Relaxed surfaces of La2ThTe2O3 (P4/nmm)

Miller indices refer to the conventional cell with roughly a = 4.1 Å, c = 20.7 Å. A slab's termination, or an adsorbate's site, needn't be the most stable one. Unless it was free, the lattice is the bulk crystal's, which may come from another functional.

A (001) slab (4 La, 6 O, 4 Te and 2 Th atoms), relaxed in r2SCAN:
16
Lattice="4.1228 0 0 0 4.1228 0 0 0 34.4341" pbc="T T F"
Te 1.031 1.031 7.758
Th 3.092 3.092 9.353
O 3.092 1.031 10.644
O 1.031 3.092 10.644
La 1.031 1.031 11.829
Te 3.092 3.092 13.925
La 1.031 1.031 16.017
O 3.092 1.031 17.217
O 1.031 3.092 17.217
La 3.092 3.092 18.417
Te 1.031 1.031 20.509
La 3.092 3.092 22.605
O 3.092 1.031 23.79
O 1.031 3.092 23.79
Th 1.031 1.031 25.081
Te 3.092 3.092 26.676

A (113) slab (16 La, 24 O, 16 Te and 8 Th atoms), relaxed in r2SCAN:
64
Lattice="5.8305 0 0 2.9152 22.8398 0 0 0 25.7644" pbc="T T F"
Te 2.915 7.232 7.798
Th 5.83 5.982 8.24
La 2.915 21.283 8.368
La 2.915 13.906 8.565
Te 2.915 0.406 8.661
O 1.35 4.283 8.824
O 4.481 4.283 8.824
Te 5.83 15.83 8.841
O 4.259 19.701 8.971
O 7.402 19.701 8.971
Te 5.83 9.214 9.165
O 1.62 12.299 9.215
O 4.21 12.299 9.215
La 5.83 2.515 9.52
La 2.915 17.953 9.742
Th 2.915 10.498 9.926
Th 2.915 4.699 10.462
La 5.83 20.092 10.621
La 5.83 12.71 10.804
Te 5.83 6.136 11.245
O 1.454 2.927 11.331
O 4.377 2.927 11.331
O 4.366 18.393 11.544
O 7.295 18.393 11.544
Te 2.915 22.129 11.486
Te 2.915 14.775 11.68
O 1.468 11.055 11.772
O 4.363 11.055 11.772
Te 2.915 7.942 11.916
La 2.915 1.241 12.155
La 5.83 16.722 12.38
Th 5.83 9.311 12.526
Th 5.83 3.483 13.239
La 2.915 18.911 13.384
La 2.915 11.552 13.61
Te 2.915 4.852 13.848
O 1.468 1.738 13.993
O 4.363 1.738 13.993
Te 5.83 20.858 14.084
O 4.38 17.24 14.221
O 7.281 17.24 14.221
Te 5.83 13.504 14.278
O 1.454 9.867 14.433
O 4.377 9.867 14.433
Te 5.83 6.658 14.52
La 5.83 0.083 14.961
La 2.915 15.541 15.144
Th 2.915 8.094 15.303
Th 2.915 2.295 15.839
La 5.83 17.68 16.023
La 5.83 10.279 16.244
O 1.62 0.494 16.55
O 4.21 0.494 16.55
Te 5.83 3.579 16.6
O 4.486 15.932 16.793
O 7.175 15.932 16.793
O 1.35 8.51 16.941
O 4.481 8.51 16.941
Te 2.915 19.803 16.923
Te 2.915 12.387 17.103
La 5.83 21.727 17.2
La 5.83 14.35 17.397
Th 5.83 6.811 17.524
Te 2.915 5.562 17.966
